Relaxed structures: amorphous Y40Si39B13Al8 oxide

A learned potential made each cell by melting and quenching, and DFT then relaxed it at 0 K.

A cell of the glass, with its volume free (Al3B5O61Si14Y14), relaxed in r2SCAN+rVV10:
97
Lattice="10.7292 0 0 0 10.7292 0 0 0 10.7292" pbc="T T T"
O 0.543 7.033 0.141
O 8.383 7.2 0.07
O 4.065 7.635 0.174
O 8.8 9.896 0.292
O 7.609 1.582 0.534
O 10.158 2.284 0.689
O 2.946 10.09 0.758
O 2.118 2.126 1.032
Si 8.572 8.485 1.007
Si 8.677 2.64 1.15
O 8.271 4.197 1.122
Si 4.805 4.528 1.183
O 3.152 4.591 1.541
O 5.297 3.063 1.692
Si 0.344 7.287 1.694
O 7.084 8.554 1.711
O 0.566 10.445 1.79
O 5.575 5.718 1.937
Si 1.989 9.748 1.979
Si 2.442 3.224 2.127
O 9.734 8.168 2.085
O 1.628 8.121 2.32
O 0.086 5.91 2.522
O 8.695 2.184 2.786
B 4.857 2.304 2.752
Y 0.114 1.408 2.932
O 1.153 3.576 3.032
Y 8.479 5.14 3.061
O 3.538 2.52 3.186
Si 6.825 8.253 3.31
O 5.68 1.417 3.371
O 5.24 8.284 3.526
O 2.518 10.25 3.455
O 7.467 6.847 3.699
Al 7.283 2 3.818
Al 0.858 5.195 3.948
O 7.087 3.726 4.133
O 7.433 9.515 4.152
Y 4.381 6.364 4.333
O 9.929 10.443 4.26
Y 0.987 9.046 4.629
O 2.429 5.196 4.744
Y 4.332 9.902 4.757
O 9.974 4.818 4.863
O 4.925 4.252 4.994
O 0.477 6.908 4.991
Si 8.53 10.336 5.017
O 0.938 1.8 5.08
O 3.072 8.008 5.131
O 7.825 1.086 5.237
B 6.223 3.939 5.234
Y 2.876 3.117 5.569
O 4.107 1.109 5.856
Si 10.12 6.088 5.917
O 8.796 6.99 6.146
B 0.519 2.057 6.369
O 5.423 6.488 6.363
O 6.737 3.699 6.457
O 5.329 9.179 6.474
O 8.746 9.651 6.492
O 1.082 9.184 6.694
Y 2.096 7.005 6.888
O 10.193 1.438 7.045
B 4.612 1.625 7.005
O 1.25 2.956 7.108
Si 5.702 7.842 7.208
Si 8.628 8.189 7.243
O 0.098 5.862 7.336
Y 7.922 2.018 7.426
O 4.157 2.838 7.397
O 5.605 0.965 7.78
O 7.182 7.992 7.87
Y 5.189 4.67 7.99
O 3.129 5.431 8.027
Y 0.069 10.17 8.251
O 9.702 8.177 8.43
O 4.965 7.51 8.664
O 8.998 3.79 8.758
O 2.327 7.89 8.947
O 8.787 0.708 9.007
O 6.742 3.147 8.993
O 4.071 9.876 9.031
B 7.668 4.124 9.073
O 7.325 5.456 9.164
Si 5.107 0.384 9.256
Y 0.22 2.688 9.251
O 1.36 0.765 9.418
Y 9.798 6.001 9.428
Si 3.761 8.369 9.498
O 0.76 4.619 9.875
O 6.446 10.463 9.918
O 4.231 1.431 10.079
Y 2.495 5.808 10.079
Si 7.915 0.321 10.303
O 4.791 4.904 10.335
Al 2.649 0.861 10.606
Y 6.161 6.802 10.685

A cell of the glass, with its volume free (Al3B4O61Si14Y15), relaxed in r2SCAN+rVV10:
97
Lattice="10.8966 0 0 0 10.8966 0 0 0 10.8966" pbc="T T T"
B 3.555 4.287 0.093
Y 4.137 1.364 0.311
O 4.409 9.848 0.499
O 9.148 7.059 0.826
Si 5.927 9.38 0.929
O 6.443 7.889 0.988
Si 10.474 6.227 1.055
Y 6.584 3.938 1.191
O 2.884 4.155 1.242
O 10.039 4.617 1.24
O 2.972 7.314 1.176
O 0.372 9.893 1.159
Y 2.545 9.325 1.595
O 5.867 1.784 1.71
O 10.326 2.231 1.775
O 8.3 0.461 1.863
O 2.581 0.785 1.856
Si 6.838 0.698 2.403
O 6.059 10.121 2.435
Si 9.787 3.566 2.483
O 0.302 6.539 2.514
Y 10.244 0.204 2.654
Y 3.128 5.744 2.709
O 5.534 5.023 2.846
O 8.2 3.616 2.854
Si 2.563 0.585 3.494
O 3.186 9.952 3.604
O 10.64 3.845 3.83
B 5.569 6.015 3.778
O 4.759 7.09 3.756
O 6.976 1.175 4.004
O 1.071 0.486 4.144
Si 0.423 7.076 4.067
O 3.468 1.723 4.158
O 0.056 8.615 4.188
O 1.959 6.719 4.475
O 3.258 4.308 4.578
O 9.311 0.071 4.664
Y 5.032 9.297 4.705
Y 7.179 3.467 4.857
O 6.341 5.743 4.947
Si 7.755 0.149 5.06
Si 3.76 2.91 5.211
O 10.457 6.118 5.159
O 7.109 9.63 5.155
Si 10.405 4.439 5.32
O 5.334 2.829 5.617
Y 0.088 10.056 5.84
O 8.919 4.246 5.915
O 4.529 10.665 6.213
O 0.668 3.985 6.331
Y 2.372 5.477 6.308
O 7.649 1.16 6.414
Si 5.75 6.274 6.417
O 5.384 7.856 6.456
O 3.099 2.654 6.697
O 10.308 1.157 6.886
O 4.464 5.448 6.933
O 9.809 8.42 7.232
O 6.937 5.895 7.424
Y 9.046 6.233 7.443
Si 8.867 1.017 7.544
Y 5.095 1.3 7.474
O 1.447 10.615 7.484
Y 1.281 2.071 7.75
Al 5.082 8.584 8.061
O 1.552 6.263 8.18
O 3.368 8.967 8.244
O 8.602 10.49 8.262
O 6.525 3.181 8.401
O 5.975 10.013 8.463
O 8.702 2.204 8.613
Si 9.145 8.989 8.613
Si 2.548 10.294 8.602
O 3.205 0.846 8.977
O 9.809 5.078 8.979
Y 5.47 5.091 9.083
B 7.539 2.817 9.201
O 4.973 7.256 9.189
O 8.141 7.824 9.165
Al 0.633 5.234 9.268
O 0.978 3.492 9.363
B 6.244 10.678 9.629
O 5.785 1.05 9.713
Y 2.84 7.257 9.845
O 10.25 9.173 9.768
O 3.328 5.136 9.944
O 0.1 0.858 10.011
O 1.861 9.729 10.048
Y 10.075 2.82 10.451
O 7.814 3.011 10.523
Si 0.313 10.237 10.472
O 6.893 5.555 10.658
O 6.883 10.099 10.705
O 4.731 3.507 10.778
O 0.691 6.226 10.774
Al 7.639 7.133 10.815

A cell of the glass, with its volume free (Al3B5O61Si14Y14), relaxed in r2SCAN+rVV10:
97
Lattice="10.964 0 0 0 10.964 0 0 0 10.964" pbc="T T T"
O 4.707 0.335 0.121
O 7.162 1.105 0.222
Y 3.147 3.607 0.152
O 4.226 5.678 0.406
O 5.259 2.951 0.525
Si 5.681 1.423 0.798
Y 6.662 4.726 0.847
O 0.121 5.77 0.761
O 10.026 0.355 0.948
O 1.823 1.853 1.144
O 3.022 8.3 1.138
Y 2.919 10.465 1.263
O 10.393 3.32 1.548
O 8.613 5.402 1.674
Si 10.141 4.901 1.776
O 0.817 9.569 1.763
Al 0.567 2.268 2.321
Y 3.63 6.636 2.323
Si 10.647 10.558 2.273
O 5.666 1.23 2.417
O 2.718 4.483 2.496
O 5.965 6.077 2.625
O 7.155 3.472 2.74
O 0.29 0.802 3.23
O 8.166 1.13 3.327
Si 6.836 2.029 3.306
O 9.546 9.887 3.277
O 3.549 10.76 3.259
B 2.495 3.506 3.406
O 10.445 5.182 3.395
B 6.066 7.178 3.488
O 4.992 8.036 3.524
O 3.335 2.559 3.813
O 1.037 3.257 3.813
Al 4.361 1.163 4.03
Y 8.014 5.186 3.973
O 2.387 7.25 4.328
O 7.157 7.227 4.32
Si 8.722 10.867 4.284
B 0.147 4.41 4.443
O 5.952 1.865 4.649
Y 3.468 9.182 4.761
O 7.478 10.125 4.973
O 1.093 5.081 5.243
O 9.942 3.959 5.32
O 6.712 4.312 5.441
O 9.435 0.721 5.516
O 4.281 0.184 5.587
Si 1.585 6.566 5.551
O 1.239 9.917 5.742
Y 0.644 1.128 5.808
O 0.342 7.472 6.106
B 6.224 5.22 6.287
O 4.655 8.038 6.321
Y 6.949 8.405 6.348
Y 7.051 1.013 6.369
O 2.686 1.935 6.552
O 4.86 5.366 6.591
B 10.099 3.578 6.673
Si 0.472 8.935 6.814
O 7.061 6.157 6.875
O 2.574 6.33 6.851
Si 3.874 0.931 6.981
O 0.304 3.037 7.074
Si 4.135 6.748 7.138
O 9.986 9.405 7.398
O 6.47 10.196 7.41
O 5.163 1.624 7.612
O 9.014 3.663 7.558
Y 2.441 3.698 7.886
O 3.473 10.673 8.029
O 0.873 0.476 8.07
O 1.524 8.857 8.096
O 8.066 8.062 8.34
O 7.512 1.725 8.382
Si 1.968 10.364 8.574
O 4.322 7.086 8.725
Y 8.133 5.906 8.754
Si 8.503 2.849 8.943
Si 9.179 9.115 8.858
Y 6.019 0.206 9.162
O 4.018 4.55 9.172
O 10.193 5.663 9.159
O 2.752 2.216 9.399
O 8.37 10.379 9.542
O 9.583 1.96 9.8
Si 4.675 5.897 9.797
O 7.861 3.95 9.914
O 1.721 6.409 9.875
O 1.067 3.912 9.976
O 6.287 6.019 10.006
O 10.182 8.595 9.973
Y 0.802 1.633 10.074
Si 0.48 5.425 10.097
O 1.872 10.356 10.194
Al 8.789 0.638 10.729
Y 1.119 8.223 10.84

A cell of the glass, with its volume free (Al2B5O63Si15Y15), relaxed in r2SCAN+rVV10:
100
Lattice="10.7467 0 0 0 10.7467 0 0 0 10.7467" pbc="T T T"
O 4.047 5.661 0.35
O 6.244 6.669 0.431
O 0.182 10.071 0.509
O 3.173 9.788 0.838
O 7.838 0.735 0.935
Si 2.71 4.878 0.885
Si 0.74 8.611 0.945
Y 10.704 3.905 0.95
B 5.28 5.834 0.964
Al 6.319 10.562 1.077
O 5.036 0.974 1.186
O 10.299 7.664 1.478
O 8.66 3.065 1.628
O 1.49 5.657 1.558
Y 8.208 7.599 1.948
Y 5.402 2.888 2.031
O 3.21 3.767 2.055
O 5.617 5.189 2.089
Si 8.506 1.549 2.184
O 1.691 8.46 2.319
Si 3.207 9.153 2.284
O 6.598 9.279 2.267
O 4.421 8.083 2.511
O 9.807 0.936 2.807
O 9.088 5.622 2.865
O 0.721 3.568 3.037
O 7.175 1.718 3.235
B 5.679 8.394 3.153
Y 0.454 6.578 3.275
Si 2.282 3.778 3.449
O 6.528 7.256 3.453
O 3.269 10.183 3.534
Al 5.915 5.486 3.834
O 9.419 8.638 3.891
O 5.307 3.714 4.054
O 2.495 5.318 4.081
Y 0.222 1.717 4.387
Si 8.855 4.919 4.354
O 2.575 2.583 4.454
O 8.911 3.233 4.455
O 5.459 9.13 4.478
Si 7.684 2.13 4.758
O 0.79 10.409 4.828
O 7.37 5.28 4.899
Si 10.628 9.069 4.938
Si 4.194 10.151 4.863
O 4.656 6.057 4.951
O 10.209 5.391 5.099
O 0.836 7.752 5.126
O 4.897 0.785 5.176
B 3.447 5.484 5.157
Y 7.659 9.273 5.222
O 8.498 0.791 5.26
Y 4.534 2.724 5.838
O 6.836 2.511 6.04
O 3.256 9.72 6.182
O 3.07 4.958 6.329
O 9.812 9.455 6.315
O 7.708 7.665 6.551
O 0.107 1.745 6.693
Y 0.796 6.039 6.724
Y 6.007 6.399 6.868
O 4.483 7.825 6.984
B 1.113 2.628 7.126
O 2.412 2.149 7.172
Y 1.261 10.475 7.207
B 3.95 9.026 7.343
Y 8.487 1.362 7.404
O 0.851 3.904 7.521
O 7.504 10.047 7.772
O 5.18 4.04 7.95
O 0.679 8.261 7.935
O 4.875 10.099 7.911
O 9.775 6.136 8.029
Y 9.194 8.416 8.145
O 8.725 3.502 8.188
Y 2.885 4.093 8.496
O 2.262 6.29 8.521
O 2.972 8.995 8.516
Si 6.22 9.603 8.643
O 6.69 1.835 8.789
Si 8.912 5.001 8.756
O 7.37 5.739 8.849
O 6.218 7.941 8.796
O 9.889 10.744 8.841
Si 1.914 7.801 8.913
Si 5.569 2.97 9.165
O 1.617 0.501 9.352
O 4.096 2.362 9.47
Si 7.053 7.018 9.83
Y 3.783 0.238 9.988
Si 0.153 0.464 10.062
O 6.039 10.046 10.175
Y 8.19 2.626 10.282
O 9.272 4.733 10.316
O 8.342 7.829 10.307
O 1.482 7.904 10.449
O 1.972 4.003 10.502
O 10.405 1.918 10.603
O 6.16 3.566 10.591

A cell of the glass, with its volume free (Al4B5O64Si14Y15), relaxed in r2SCAN+rVV10:
102
Lattice="10.8352 0 0 0 10.8352 0 0 0 10.8352" pbc="T T T"
O 7.724 2.518 0.145
O 9.321 7.319 0.054
O 1.097 4.167 0.209
O 3.958 7.753 0.481
O 3.304 2.794 0.629
Al 1.51 2.577 1.134
B 4.563 2.728 1.107
O 8.848 4.969 1.095
O 5.241 1.509 1.164
O 5.867 9.57 1.214
O 3.048 10.364 1.201
O 10.325 1.879 1.327
O 5.186 3.972 1.307
Si 9.655 6.345 1.308
B 1.351 4.914 1.528
Y 2.012 7.698 1.466
O 2.639 5.536 1.57
O 6.415 6.354 1.585
O 0.366 6.067 1.703
Al 4.65 10.791 1.81
B 1.945 10.741 1.969
O 1.006 9.802 2.247
Y 8.64 3.093 2.277
O 1.8 1.222 2.391
Si 5.859 5.042 2.358
O 1.239 3.813 2.487
O 9.119 7.148 2.671
Y 7.081 8.289 2.819
O 8.442 0.948 3.153
O 6.951 4.249 3.231
Y 10.608 0.506 3.449
O 4.356 0.098 3.513
O 5.046 8.139 3.477
O 4.823 5.523 3.583
O 2.554 7.212 3.611
Si 4.084 6.94 3.983
O 3.925 2.766 4.112
O 6.305 1.697 4.214
O 6.774 9.933 4.238
Si 9.366 6.764 4.287
Si 7.5 0.533 4.41
Si 4.719 1.427 4.367
O 10.2 2.793 4.361
Y 1.757 3.055 4.475
O 9.353 5.151 4.459
O 9.688 9.878 4.685
O 7.947 7.411 4.801
O 10.686 7.335 4.914
O 1.268 0.906 5.106
Y 6.106 4.497 5.415
Y 4.837 9.374 5.406
Si 9.624 3.869 5.475
O 2.606 9.432 5.535
O 4.159 7.195 5.599
O 2.052 4.942 5.715
Y 1.749 7.328 5.828
O 4.487 0.755 5.911
O 8.096 3.477 5.924
B 9.905 9.454 5.938
O 7.94 0.727 5.951
Si 1.643 10.584 6.179
O 6.761 6.094 6.633
Al 7.673 7.624 6.632
O 0.284 9.72 6.632
O 5.775 2.672 6.749
Al 7.456 2.122 6.807
O 3.052 2.726 6.754
O 10.502 4.088 6.796
O 4.402 4.879 6.826
O 9.018 8.821 6.775
Si 2.905 4.353 6.965
Si 4.394 1.873 7.157
O 6.194 8.656 7.282
O 2.291 0.305 7.526
Y 4.96 6.71 7.812
O 2.851 7.596 7.936
O 0.275 7.047 8.153
O 2.275 4.589 8.43
O 7.684 2.022 8.524
O 7.898 7.539 8.521
O 4.569 1.427 8.685
B 6.896 8.647 8.679
Y 0.103 4.806 8.89
Si 1.599 7.605 8.971
Y 9.678 8.926 9.039
O 7.432 9.856 9.122
O 8.553 4.534 9.181
Y 2.664 0.036 9.546
O 10.035 2.545 9.6
Si 8.452 2.986 9.603
O 5.308 5.417 9.557
O 1.251 9.08 9.589
O 6.013 7.983 9.729
Y 6.388 0.764 9.928
O 4.65 10.079 9.955
Y 7.285 6.016 10.235
O 1.761 6.601 10.211
O 9.768 10.782 10.231
O 1.268 1.372 10.548
Y 3.358 4.979 10.476
Si 10.472 1.301 10.622
Si 5.049 8.762 10.796

A cell of the glass, with its volume free (Al3B4O63Si15Y15), relaxed in r2SCAN+rVV10:
100
Lattice="10.7981 0 0 0 10.7981 0 0 0 10.7981" pbc="T T T"
Y 9.208 1.286 0.09
O 3.776 1.467 0.067
O 7.848 6.869 0.198
O 5.781 9.798 0.343
O 3.848 4.273 0.358
Al 1.288 9.928 0.54
Si 7.528 5.351 0.606
O 7.025 1.394 0.674
Y 9.463 8.185 0.873
Y 2.263 2.701 0.956
O 6.113 5.102 1.251
Si 6.679 10.73 1.292
O 8.659 4.451 1.372
O 8.181 10.108 1.429
O 1.599 0.523 1.547
O 10.311 6.147 1.572
O 0.701 8.689 1.568
B 9.847 4.927 1.898
O 4.966 2.711 2.166
Y 1.548 6.852 2.204
O 9.975 1.125 2.254
O 5.802 0.186 2.638
O 2.269 4.55 2.592
O 10.517 4.08 2.747
Si 0.659 0.842 2.868
Y 4.676 4.927 2.851
O 3.517 7.246 2.934
O 9.042 8.249 3.021
Si 5.691 1.718 3.216
O 1.421 2.256 3.301
Si 1.128 3.865 3.547
O 7.31 1.914 3.649
Y 8.877 10.46 3.739
O 6.592 4.144 3.811
O 0.462 10.53 4.008
B 7.572 3.231 4.123
O 0.478 7.293 4.129
O 5.526 6.569 4.227
Si 9.66 7.538 4.334
Si 4.269 7.56 4.318
O 4.782 1.784 4.548
O 7.115 9.555 4.624
O 4.732 9.1 4.69
O 8.576 3.553 4.947
O 1.06 4.383 5.049
O 8.848 6.297 4.976
O 4.007 4.454 5.1
B 5.889 9.733 5.122
O 9.626 8.817 5.42
Si 4.439 2.977 5.646
Y 6.79 5.421 5.593
O 3.203 7.353 5.583
Y 1.085 8.901 5.706
Y 10.005 4.719 6.199
O 8.587 0.586 6.357
O 3.175 2.404 6.44
O 5.865 3.209 6.423
O 5.808 10.337 6.379
O 0.44 1.29 6.452
O 2.6 10.234 6.461
Y 2.434 5.407 6.749
O 6.407 7.401 6.784
Y 7.889 9.126 6.828
Al 2.136 1.09 6.907
O 0.346 6.678 6.89
Si 9.797 1.377 7.11
Y 4.188 8.793 7.154
Y 6.605 1.425 7.477
O 9.324 2.901 7.463
O 7.944 4.946 7.551
O 0.92 4.061 7.874
O 0.07 9.375 7.983
O 2.575 7.638 8.146
Al 10.51 7.58 8.244
O 8.786 7.751 8.38
O 9.873 0.656 8.624
O 3.637 5.137 8.595
O 2.337 1.179 8.66
Si 8.381 3.844 8.716
O 4.993 2.126 8.809
Y 6.978 6.673 8.798
O 7.102 10.247 8.809
B 10.507 10.272 8.936
O 4.48 10.458 8.888
O 5.405 8.161 9.116
O 7.748 2.412 9.229
Si 3.8 1.118 9.29
Si 0.427 3.814 9.391
O 9.717 4.464 9.474
Si 5.773 9.658 9.544
Si 2.119 7.815 9.679
O 0.513 7.413 9.795
O 7.24 4.647 9.901
Si 3.082 5.195 10.082
O 1.561 4.554 10.336
O 2.436 9.277 10.258
O 10.546 10.133 10.339
O 0.3 2.478 10.365
O 2.858 6.714 10.696
Y 5.677 3.002 10.775
